Relaxed surfaces of Hf2Al3C4 (P63/mmc)

Miller indices refer to the conventional cell with roughly a = 3.3 Å, c = 22.0 Å. A slab's termination, or an adsorbate's site, needn't be the most stable one. Unless it was free, the lattice is the bulk crystal's, which may come from another functional.

A (0001) slab with OH added as an adsorbate (18 Al, 24 C, 1 H, 12 Hf and 1 O atoms), relaxed in RPBE with the first 45 atoms held:
56
Lattice="0 5.8141 0 -5.0351 2.907 0 0 0 35.2661" pbc="T T F"
Al -1.678 0.969 6.046
Al -3.357 3.876 6.046
Al 0 3.876 6.046
C 0 0 6.241
C -1.678 2.907 6.241
C -3.357 5.814 6.241
Al 0 0 8.232
Al -1.678 2.907 8.232
Al -3.357 5.814 8.232
C -1.678 0.969 9.137
C -3.357 3.876 9.137
C 0 3.876 9.137
Hf -3.357 1.938 10.542
Hf 0 1.938 10.542
Hf -1.678 4.845 10.542
C 0 0 11.827
C -1.678 2.907 11.827
C -3.357 5.814 11.827
Hf -1.678 0.969 13.112
Hf -3.357 3.876 13.112
Hf 0 3.876 13.112
C -3.357 1.938 14.657
C 0 1.938 14.657
C -1.678 4.845 14.657
Al 0 0 15.362
Al -1.678 2.907 15.362
Al -3.357 5.814 15.362
C 0 0 17.404
Al -3.357 1.938 17.404
Al 0 1.938 17.404
C -1.678 2.907 17.404
Al -1.678 4.845 17.404
C -3.357 5.814 17.404
Al 0 0 19.445
Al -1.678 2.907 19.445
Al -3.357 5.814 19.445
C -3.357 1.938 20.15
C 0 1.938 20.15
C -1.678 4.845 20.15
Hf -1.678 0.969 21.696
Hf -3.357 3.876 21.696
Hf 0 3.876 21.696
C 0 0 22.981
C -1.678 2.907 22.981
C -3.357 5.814 22.981
Hf -3.368 1.944 24.248
Hf -0.002 1.921 24.248
Hf -1.665 4.854 24.248
C -1.692 6.79 25.825
C -3.352 3.875 25.857
C -5.033 6.777 25.853
Al -1.674 2.904 26.421
Al -3.354 5.813 26.421
Al -0.018 0.01 26.647
O -0.249 5.939 28.391
H -4.642 8.47 29.007

A (0001) slab with OH added as an adsorbate (18 Al, 24 C, 1 H, 12 Hf and 1 O atoms), relaxed in RPBE with the first 45 atoms held:
56
Lattice="0 5.8141 0 -5.0351 2.907 0 0 0 35.2661" pbc="T T F"
Al -1.678 0.969 6.046
Al -3.357 3.876 6.046
Al 0 3.876 6.046
C 0 0 6.241
C -1.678 2.907 6.241
C -3.357 5.814 6.241
Al 0 0 8.232
Al -1.678 2.907 8.232
Al -3.357 5.814 8.232
C -1.678 0.969 9.137
C -3.357 3.876 9.137
C 0 3.876 9.137
Hf -3.357 1.938 10.542
Hf 0 1.938 10.542
Hf -1.678 4.845 10.542
C 0 0 11.827
C -1.678 2.907 11.827
C -3.357 5.814 11.827
Hf -1.678 0.969 13.112
Hf -3.357 3.876 13.112
Hf 0 3.876 13.112
C -3.357 1.938 14.657
C 0 1.938 14.657
C -1.678 4.845 14.657
Al 0 0 15.362
Al -1.678 2.907 15.362
Al -3.357 5.814 15.362
C 0 0 17.404
Al -3.357 1.938 17.404
Al 0 1.938 17.404
C -1.678 2.907 17.404
Al -1.678 4.845 17.404
C -3.357 5.814 17.404
Al 0 0 19.445
Al -1.678 2.907 19.445
Al -3.357 5.814 19.445
C -3.357 1.938 20.15
C 0 1.938 20.15
C -1.678 4.845 20.15
Hf -1.678 0.969 21.696
Hf -3.357 3.876 21.696
Hf 0 3.876 21.696
C 0 0 22.981
C -1.678 2.907 22.981
C -3.357 5.814 22.981
Hf -3.357 1.972 24.217
Hf -5.032 4.83 24.26
Hf -1.682 4.83 24.26
C -3.357 3.907 25.637
C -0.056 3.828 25.988
C -1.623 6.736 25.988
Al -3.357 5.782 26.42
Al -4.856 2.87 26.586
Al -1.858 2.87 26.586
O -3.357 2.802 28.001
H -3.357 2.127 28.705

A (10-10) slab (24 Al, 32 C and 16 Hf atoms), relaxed in r2SCAN:
72
Lattice="3.3243 0 0 0 22.0552 0 0 0 29.3946" pbc="T T F"
C 0 5.514 7.534
Al 0 3.583 7.74
Al 0 7.444 7.74
C 1.662 2.794 8.518
Al 1.662 5.514 8.481
C 1.662 8.234 8.518
Hf 0 1.341 9.647
Hf 0 9.687 9.647
C 1.662 0.072 10.431
Al 1.662 3.54 10.443
Al 1.662 7.488 10.443
C 1.662 10.955 10.431
C 1.662 5.514 10.46
C 0 2.807 11.374
Al 0 5.514 11.431
C 0 8.22 11.374
Hf 0 12.263 11.445
Hf 0 20.82 11.445
Al 1.662 16.541 12.038
C 1.662 13.742 12.23
C 1.662 19.341 12.23
Hf 1.662 1.305 12.417
Hf 1.662 9.723 12.417
Al 0 14.528 13.099
C 0 16.541 13.066
Al 0 18.554 13.099
C 0 0.003 13.268
Al 0 3.527 13.34
Al 0 7.501 13.34
C 0 11.025 13.268
C 0 5.514 13.36
Hf 1.662 12.326 14.209
Hf 1.662 20.757 14.209
C 1.662 2.846 14.279
C 1.662 8.182 14.279
Al 1.662 5.514 14.365
Al 0 16.541 15.03
C 0 13.873 15.115
C 0 19.21 15.115
Hf 0 1.298 15.186
Hf 0 9.73 15.186
C 1.662 16.541 16.035
C 1.662 11.031 16.126
Al 1.662 14.554 16.054
Al 1.662 18.529 16.054
C 1.662 22.052 16.126
Al 1.662 3.501 16.296
C 1.662 5.514 16.328
Al 1.662 7.527 16.296
Hf 0 12.332 16.978
Hf 0 20.751 16.978
C 0 2.714 17.165
C 0 8.313 17.165
Al 0 5.514 17.357
Hf 1.662 1.236 17.95
Hf 1.662 9.792 17.95
C 1.662 13.835 18.02
Al 1.662 16.541 17.963
C 1.662 19.248 18.02
C 0 16.541 18.934
C 0 11.1 18.963
Al 0 14.568 18.951
Al 0 18.515 18.951
C 0 21.983 18.963
Hf 1.662 12.368 19.747
Hf 1.662 20.715 19.747
C 0 13.821 20.877
Al 0 16.541 20.914
C 0 19.261 20.877
Al 1.662 14.611 21.655
Al 1.662 18.472 21.655
C 1.662 16.541 21.86

A (10-11) slab (24 Al, 32 C and 16 Hf atoms), relaxed in r2SCAN with the first 31 atoms held:
72
Lattice="3.3243 0 0 1.6621 22.2423 0 0 0 28.5095" pbc="T T F"
Al 3.324 13.663 11.925
Hf 3.324 0.271 12.112
C 1.662 7.282 12.06
C 3.324 15.657 12.185
Al 3.324 17.651 12.445
Hf 1.662 11.33 12.588
C 3.324 21.124 12.899
Hf 3.324 8.677 13.209
Al 1.662 2.355 13.352
C 1.662 4.35 13.612
C 3.324 12.725 13.738
Hf 1.662 19.736 13.685
Al 1.662 6.344 13.873
Al 3.324 15.409 14.088
C 3.324 1.541 14.214
C 1.662 9.817 14.326
C 3.324 18.092 14.438
Al 3.324 4.225 14.564
Al 1.662 13.29 14.779
C 3.324 6.909 14.914
C 1.662 15.284 15.04
Hf 3.324 22.14 14.967
Al 1.662 17.279 15.3
Hf 3.324 10.957 15.443
C 1.662 20.752 15.753
Hf 1.662 8.304 16.064
Al 3.324 1.983 16.207
C 3.324 3.977 16.467
Hf 3.324 19.363 16.54
C 1.662 12.352 16.593
Al 3.324 5.971 16.727
Al 1.662 7.048 7.848
Hf 3.324 9.369 7.761
Al 1.662 3.145 7.867
C 1.662 5.066 7.859
C 3.324 2.174 8.507
C 1.662 10.511 8.658
Al 3.324 5.112 8.799
C 3.324 7.674 9.168
Hf 1.662 0.641 9.41
Hf 3.324 11.698 9.892
C 1.662 21.455 10.066
Hf 1.662 8.996 10.411
Al 3.324 2.777 10.478
C 3.324 4.748 10.746
C 1.662 12.97 10.904
Hf 3.324 20.084 10.912
Al 3.324 6.728 10.988
C 1.662 1.857 11.313
Al 1.662 16.132 11.326
C 3.324 10.179 11.485
C 1.662 18.308 11.503
Al 1.662 4.712 11.72
Al 1.662 15.023 16.943
C 1.662 0.991 17
C 3.324 9.557 17.177
C 1.662 17.743 17.34
Al 1.662 4.344 17.392
C 1.662 6.34 17.494
Al 3.324 12.948 17.637
Hf 1.662 21.807 17.685
C 3.324 14.919 17.895
Hf 1.662 10.66 18.154
Al 3.324 16.883 18.173
C 3.324 20.341 18.604
Hf 1.662 18.997 19.242
C 3.324 11.976 19.452
Al 3.324 14.645 19.851
C 3.324 17.393 20.169
Al 1.662 12.649 20.332
C 1.662 14.544 20.787
Al 1.662 16.49 20.824

A (10-11) slab (36 Al, 48 C and 24 Hf atoms), relaxed in r2SCAN with the first 31 atoms held:
108
Lattice="3.3243 0 0 1.6621 22.2423 0 0 0 34.2189" pbc="T T F"
Al 1.662 13.29 14.779
C 3.324 6.909 14.914
C 1.662 15.284 15.04
Hf 3.324 22.14 14.967
Al 1.662 17.279 15.3
Hf 3.324 10.957 15.443
C 1.662 20.752 15.753
Hf 1.662 8.304 16.064
Al 3.324 1.983 16.207
C 3.324 3.977 16.467
Hf 3.324 19.363 16.54
C 1.662 12.352 16.593
Al 3.324 5.971 16.727
Al 1.662 15.036 16.943
C 1.662 1.169 17.068
C 3.324 9.444 17.181
C 1.662 17.72 17.293
Al 1.662 3.853 17.419
Al 3.324 12.917 17.634
C 1.662 6.537 17.769
Hf 1.662 21.768 17.822
C 3.324 14.912 17.894
Al 3.324 16.906 18.155
Hf 1.662 10.585 18.297
C 3.324 20.379 18.608
Hf 3.324 7.931 18.919
Al 1.662 1.61 19.061
C 1.662 3.604 19.322
C 3.324 11.979 19.447
Hf 1.662 18.99 19.395
Al 1.662 5.599 19.582
Hf 3.324 9.307 7.751
Al 1.662 3.109 7.885
C 1.662 5.027 7.867
Al 1.662 7 7.857
C 3.324 2.154 8.538
C 1.662 10.443 8.647
Al 3.324 5.066 8.807
C 3.324 7.638 9.172
Hf 1.662 0.635 9.453
Hf 3.324 11.633 9.849
C 1.662 21.456 10.108
Hf 1.662 8.97 10.417
Al 3.324 2.762 10.512
C 3.324 4.732 10.755
C 1.662 12.916 10.81
Hf 3.324 20.103 10.941
Al 3.324 6.71 10.988
C 1.662 1.847 11.341
Al 1.662 16.341 11.295
C 3.324 10.178 11.496
C 1.662 18.381 11.579
Al 1.662 4.738 11.723
Al 3.324 13.716 11.689
C 3.324 15.716 12.03
C 1.662 7.227 12.062
Hf 3.324 0.256 12.189
Hf 1.662 11.372 12.597
Al 3.324 17.738 12.559
C 3.324 21.095 12.911
Hf 3.324 8.677 13.22
Al 1.662 2.367 13.333
C 1.662 4.345 13.608
C 3.324 12.861 13.685
Hf 1.662 19.754 13.752
Al 1.662 6.338 13.899
Al 3.324 15.195 13.992
C 3.324 1.554 14.206
C 1.662 9.828 14.324
C 3.324 18.155 14.496
Al 3.324 4.208 14.563
Al 3.324 14.667 19.793
C 3.324 0.852 19.971
C 1.662 9.092 20.026
C 3.324 17.323 20.152
Al 3.324 3.285 20.328
C 3.324 6.287 20.539
Al 1.662 12.55 20.48
Hf 3.324 21.438 20.679
C 1.662 14.534 20.751
Al 1.662 16.518 21.002
Hf 3.324 10.214 21.079
C 1.662 20.001 21.443
Hf 1.662 7.516 21.87
Al 3.324 1.217 22.144
Hf 3.324 18.597 22.163
C 3.324 3.173 22.307
Al 3.324 5.342 22.315
C 1.662 11.617 22.322
Al 1.662 14.266 22.649
C 1.662 0.187 22.778
C 3.324 8.825 22.872
C 1.662 16.976 23.017
Al 1.662 3.706 23.13
C 1.662 5.666 23.141
Al 3.324 12.207 23.343
Hf 1.662 20.982 23.42
C 3.324 14.167 23.602
Hf 1.662 9.939 23.854
Al 3.324 16.125 23.851
C 3.324 19.546 24.284
Hf 1.662 18.21 24.914
C 3.324 11.219 25.153
Al 3.324 13.916 25.559
C 3.324 16.617 25.854
Al 1.662 11.904 26.032
C 1.662 13.792 26.494
Al 1.662 15.737 26.528

A (10-12) slab (24 Al, 32 C and 16 Hf atoms), relaxed in r2SCAN with the first 26 atoms held:
72
Lattice="3.3243 0 0 0 22.7944 0 0 0 27.1583" pbc="T T F"
Hf 1.662 0.022 11.58
Al 0 4.365 11.722
C 0 12.901 11.967
C 1.662 9.943 12.186
C 0 21.34 12.186
C 0 6.984 12.406
Al 0 15.52 12.651
Hf 1.662 19.864 12.793
Al 0 1.935 13.071
Al 1.662 13.332 13.071
C 0 18.139 13.334
Hf 0 10.934 13.437
C 0 3.881 13.579
C 1.662 15.278 13.579
Hf 1.662 8.224 13.721
C 1.662 1.019 13.824
Al 0 5.827 14.087
Al 1.662 17.224 14.087
Hf 0 22.089 14.366
Al 1.662 3.638 14.508
C 1.662 12.174 14.753
C 0 9.216 14.972
C 1.662 20.613 14.972
C 1.662 6.257 15.191
Al 1.662 14.793 15.436
Hf 0 19.137 15.578
Al 0 3.413 7.7
C 0 5.307 7.962
C 1.662 2.379 8.218
Al 0 7.255 8.223
Hf 1.662 9.545 8.367
Hf 0 0.751 8.93
Al 1.662 5.222 8.9
C 0 10.547 9.407
C 1.662 22.112 9.421
C 1.662 13.754 9.459
C 1.662 7.717 9.587
Al 1.662 15.714 9.809
Hf 0 20.566 10.105
Al 1.662 2.711 10.248
Al 0 13.976 10.283
Hf 1.662 11.77 10.563
C 1.662 19.07 10.599
C 0 16.063 10.72
C 1.662 4.618 10.785
C 0 1.732 10.988
Hf 0 8.917 10.98
Al 0 17.972 11.165
Al 1.662 6.546 11.286
Al 0 12.612 15.872
Al 1.662 1.186 15.993
Hf 1.662 10.242 16.178
C 1.662 17.426 16.17
C 1.662 3.095 16.439
C 0 14.54 16.374
C 0 0.088 16.559
Hf 0 7.388 16.595
Al 1.662 5.182 16.875
Al 0 16.448 16.91
Hf 1.662 21.387 17.054
Al 0 3.444 17.35
C 0 11.441 17.571
C 0 5.405 17.699
C 0 19.841 17.738
C 1.662 8.611 17.751
Hf 1.662 18.407 18.228
Al 0 13.936 18.259
Hf 0 9.613 18.792
Al 1.662 11.904 18.935
C 0 16.78 18.94
C 1.662 13.851 19.196
Al 1.662 15.745 19.459

A (10-14) slab (30 Al, 40 C and 20 Hf atoms), relaxed in r2SCAN:
90
Lattice="3.3243 0 0 0 24.8806 0 0 0 29.4148" pbc="T T F"
C 0 11.206 7.815
Al 0 13.119 8.449
Hf 0 9.068 8.749
Al 1.662 11.312 8.667
Al 1.662 23.994 8.937
C 0 22.855 9.217
C 1.662 13.386 9.39
Hf 1.662 21.138 9.549
C 1.662 0.909 9.579
C 0 19.618 9.701
C 0 7.167 9.774
C 1.662 9.828 10.035
C 0 16.386 10.048
Hf 1.662 17.994 9.979
Al 1.662 15.221 10.211
Al 1.662 2.759 10.289
Al 0 0.65 10.486
Hf 0 5.096 10.711
Hf 1.662 7.729 11.061
Al 0 10.234 11.249
Al 1.662 12.765 11.29
Al 0 22.732 11.277
C 0 2.862 11.675
C 1.662 21.584 11.755
Hf 0 19.787 11.999
C 0 12.029 12.058
C 1.662 5.743 12.154
C 1.662 18.209 12.172
C 0 24.482 12.183
C 1.662 14.754 12.434
Hf 0 16.576 12.383
C 0 8.786 12.66
Al 0 1.378 13.066
Al 0 13.762 13.103
Al 1.662 24.11 13.076
Hf 1.662 3.732 13.211
Hf 0 6.436 13.647
Al 1.662 8.871 13.781
Al 0 11.011 13.755
Al 1.662 21.358 13.812
C 1.662 1.508 14.251
C 0 20.243 14.298
Hf 1.662 18.445 14.451
C 0 4.445 14.707
C 1.662 10.672 14.683
C 0 16.886 14.707
C 1.662 23.099 14.732
Hf 1.662 15.326 14.964
C 0 13.529 15.117
C 1.662 7.383 15.164
Al 1.662 0.02 15.633
Al 1.662 12.413 15.603
Al 0 22.76 15.66
Hf 0 2.455 15.768
Hf 1.662 5.159 16.204
Al 0 7.513 16.349
Al 1.662 9.662 16.339
Al 0 20.009 16.312
C 0 0.105 16.755
Hf 0 17.195 17.031
C 1.662 19.017 16.98
C 0 9.29 17.232
C 1.662 15.562 17.243
C 1.662 3.148 17.261
Hf 0 13.985 17.416
C 0 21.742 17.357
C 0 6.029 17.74
C 1.662 12.188 17.66
Al 0 11.04 18.138
Al 1.662 21.006 18.125
Al 0 23.537 18.165
Hf 1.662 1.162 18.354
Hf 0 3.795 18.704
Al 0 8.241 18.929
Al 1.662 6.132 19.126
Al 1.662 18.551 19.204
Hf 1.662 15.778 19.436
C 0 17.385 19.367
C 1.662 23.944 19.38
C 0 1.724 19.641
C 0 14.153 19.713
C 1.662 7.982 19.835
Hf 1.662 12.633 19.866
C 1.662 20.385 20.024
C 0 10.917 20.198
Al 1.662 9.777 20.478
Al 1.662 22.459 20.748
Hf 0 24.703 20.665
Al 0 20.653 20.966
C 0 22.566 21.6

A (10-13) slab (24 Al, 32 C and 16 Hf atoms), relaxed in r2SCAN with the first 29 atoms held:
72
Lattice="3.3243 0 0 1.6621 23.686 0 0 0 25.8492" pbc="T T F"
C 1.662 4.084 10.914
Hf 3.324 23.124 11.156
Al 1.662 15.752 11.361
Al 3.324 13.53 11.521
Al 1.662 5.957 11.647
Hf 3.324 8.381 11.566
Hf 1.662 11.106 11.602
C 1.662 21.586 11.584
Al 3.324 3.734 11.808
Hf 3.324 20.049 12.013
C 3.324 15.403 12.254
C 1.662 18.273 12.348
C 3.324 6.255 12.795
Al 3.324 1.162 12.861
C 1.662 9.219 12.925
Al 3.324 17.275 12.988
C 3.324 12.182 13.055
C 1.662 0.164 13.501
C 3.324 3.035 13.595
Hf 1.662 22.074 13.836
Al 3.324 14.703 14.042
Hf 1.662 7.331 14.247
Al 1.662 12.48 14.202
Al 3.324 4.907 14.328
Hf 3.324 10.056 14.283
C 3.324 20.537 14.265
Al 1.662 2.685 14.488
Hf 1.662 18.999 14.694
C 1.662 14.353 14.935
Al 3.324 3.271 7.72
C 1.662 11.162 7.907
C 3.324 14.344 8.038
C 1.662 2.163 8.099
C 3.324 5.118 8.204
Hf 3.324 0.478 8.609
Al 3.324 16.216 8.593
Al 3.324 6.985 8.836
Hf 3.324 12.14 8.767
Hf 1.662 9.404 8.941
Al 1.662 14.389 8.888
C 3.324 22.679 8.938
Al 1.662 4.96 9.137
Hf 1.662 21.06 9.425
C 1.662 16.517 9.519
C 3.324 19.531 9.752
C 1.662 7.239 10.093
Al 1.662 2.265 10.151
Al 1.662 18.353 10.173
C 3.324 10.208 10.294
C 1.662 13.164 10.497
C 3.324 1.198 10.775
C 3.324 17.245 15.088
C 1.662 5.312 15.431
C 3.324 8.205 15.618
Al 1.662 0.091 15.684
Al 1.662 16.179 15.698
C 1.662 11.079 15.768
C 1.662 22.63 16.113
C 1.662 1.97 16.363
Hf 3.324 21.068 16.425
Al 1.662 13.527 16.733
Hf 3.324 6.186 16.88
Hf 1.662 9.114 16.857
C 1.662 19.458 16.921
Al 1.662 4.007 16.976
Al 3.324 11.414 17.147
Hf 3.324 17.969 17.243
Al 3.324 2.226 17.305
C 3.324 13.32 17.648
C 3.324 4.177 17.83
C 1.662 16.267 17.755
Al 3.324 15.174 18.141

A (10-18) slab (36 Al, 48 C and 24 Hf atoms), relaxed in r2SCAN:
108
Lattice="3.3243 0 0 0 31.8885 0 0 0 26.3559" pbc="T T F"
Al 1.662 8.09 7.428
Al 1.662 10.717 7.551
C 0 11.985 7.699
C 0 3.67 7.816
Al 1.662 26.902 7.791
Hf 0 1.549 8.129
C 0 7.393 8.061
Hf 1.662 13.485 8.068
C 0 23.331 8.13
C 0 15.152 8.297
Al 1.662 22.57 8.448
C 0 31.212 8.518
Hf 1.662 16.596 8.586
Al 1.662 3.689 8.715
Hf 0 29.028 8.727
C 0 18.383 8.786
Al 0 5.636 8.906
Al 1.662 19.47 8.873
C 0 26.645 8.982
Al 0 24.678 9.481
C 1.662 1.805 9.643
Al 0 8.606 9.605
C 1.662 9.897 9.597
C 1.662 21.125 9.925
Hf 1.662 31.368 9.891
C 1.662 5.212 10.023
Hf 0 11.486 9.967
C 1.662 13.134 10.268
C 1.662 29.155 10.341
Hf 0 14.643 10.553
Hf 1.662 26.874 10.634
Al 0 17.642 10.724
C 1.662 16.412 10.828
Al 0 20.595 10.798
C 1.662 24.562 10.821
Al 0 1.698 10.874
Al 1.662 6.599 11.422
Al 1.662 22.638 11.36
Al 1.662 3.914 11.477
C 0 7.824 11.509
C 0 31.801 11.806
Hf 1.662 9.496 11.902
Hf 0 29.31 11.945
C 0 19.077 12.056
C 0 3.127 12.204
C 0 11.103 12.233
C 0 27.074 12.266
Hf 1.662 12.653 12.55
C 0 22.304 12.543
Hf 0 24.794 12.494
Al 1.662 15.606 12.746
C 0 14.423 12.95
Al 1.662 18.501 12.886
Al 1.662 31.505 12.885
C 1.662 5.689 13.406
Al 0 1.611 13.47
Al 0 20.496 13.471
Al 0 4.506 13.61
Hf 0 7.459 13.806
C 1.662 29.697 13.813
Hf 1.662 27.207 13.862
C 1.662 9.009 14.123
C 1.662 24.927 14.09
C 1.662 16.984 14.152
C 1.662 1.035 14.3
Hf 1.662 22.691 14.411
Hf 0 10.616 14.454
C 1.662 20.199 14.55
C 1.662 12.288 14.847
Al 0 13.513 14.934
Al 0 16.197 14.879
Al 0 29.363 14.996
C 0 3.7 15.528
Al 1.662 18.414 15.482
C 0 27.438 15.535
Al 1.662 2.47 15.631
Al 1.662 31.405 15.558
Hf 0 25.126 15.722
Hf 1.662 5.469 15.803
C 0 22.845 16.015
C 0 6.978 16.088
C 0 14.9 16.333
Hf 1.662 8.626 16.389
C 0 30.875 16.431
Hf 0 20.632 16.465
C 0 18.306 16.713
C 0 10.215 16.759
Al 1.662 11.506 16.751
Al 1.662 27.322 16.875
C 1.662 25.355 17.374
Al 0 0.641 17.483
Al 1.662 14.476 17.45
C 1.662 1.729 17.569
Al 0 16.423 17.641
Hf 1.662 22.972 17.628
Hf 0 3.516 17.77
C 1.662 20.788 17.837
Al 0 29.43 17.908
C 1.662 4.96 18.059
Hf 1.662 18.563 18.227
C 1.662 28.669 18.226
Hf 0 6.627 18.288
C 1.662 12.719 18.294
C 1.662 16.442 18.54
Al 0 25.099 18.565
C 1.662 8.126 18.657
Al 0 9.394 18.804
Al 0 12.022 18.928

A (0001) slab with C added as an adsorbate (18 Al, 25 C and 12 Hf atoms), relaxed in RPBE with the first 45 atoms held:
55
Lattice="0 5.8141 0 -5.0351 2.907 0 0 0 35.2661" pbc="T T F"
Al -1.678 0.969 6.046
Al -3.357 3.876 6.046
Al 0 3.876 6.046
C 0 0 6.241
C -1.678 2.907 6.241
C -3.357 5.814 6.241
Al 0 0 8.232
Al -1.678 2.907 8.232
Al -3.357 5.814 8.232
C -1.678 0.969 9.137
C -3.357 3.876 9.137
C 0 3.876 9.137
Hf -3.357 1.938 10.542
Hf 0 1.938 10.542
Hf -1.678 4.845 10.542
C 0 0 11.827
C -1.678 2.907 11.827
C -3.357 5.814 11.827
Hf -1.678 0.969 13.112
Hf -3.357 3.876 13.112
Hf 0 3.876 13.112
C -3.357 1.938 14.657
C 0 1.938 14.657
C -1.678 4.845 14.657
Al 0 0 15.362
Al -1.678 2.907 15.362
Al -3.357 5.814 15.362
C 0 0 17.404
Al -3.357 1.938 17.404
Al 0 1.938 17.404
C -1.678 2.907 17.404
Al -1.678 4.845 17.404
C -3.357 5.814 17.404
Al 0 0 19.445
Al -1.678 2.907 19.445
Al -3.357 5.814 19.445
C -3.357 1.938 20.15
C 0 1.938 20.15
C -1.678 4.845 20.15
Hf -1.678 0.969 21.696
Hf -3.357 3.876 21.696
Hf 0 3.876 21.696
C 0 0 22.981
C -1.678 2.907 22.981
C -3.357 5.814 22.981
Hf -3.349 1.933 24.272
Hf -0.008 1.933 24.272
Hf -1.678 4.854 24.272
C -1.678 0.969 25.621
C -3.357 3.876 25.92
C 0 3.876 25.92
Al -0.011 0.007 26.626
Al -1.678 2.894 26.626
Al -3.345 5.821 26.626
C -1.678 0.969 27.235
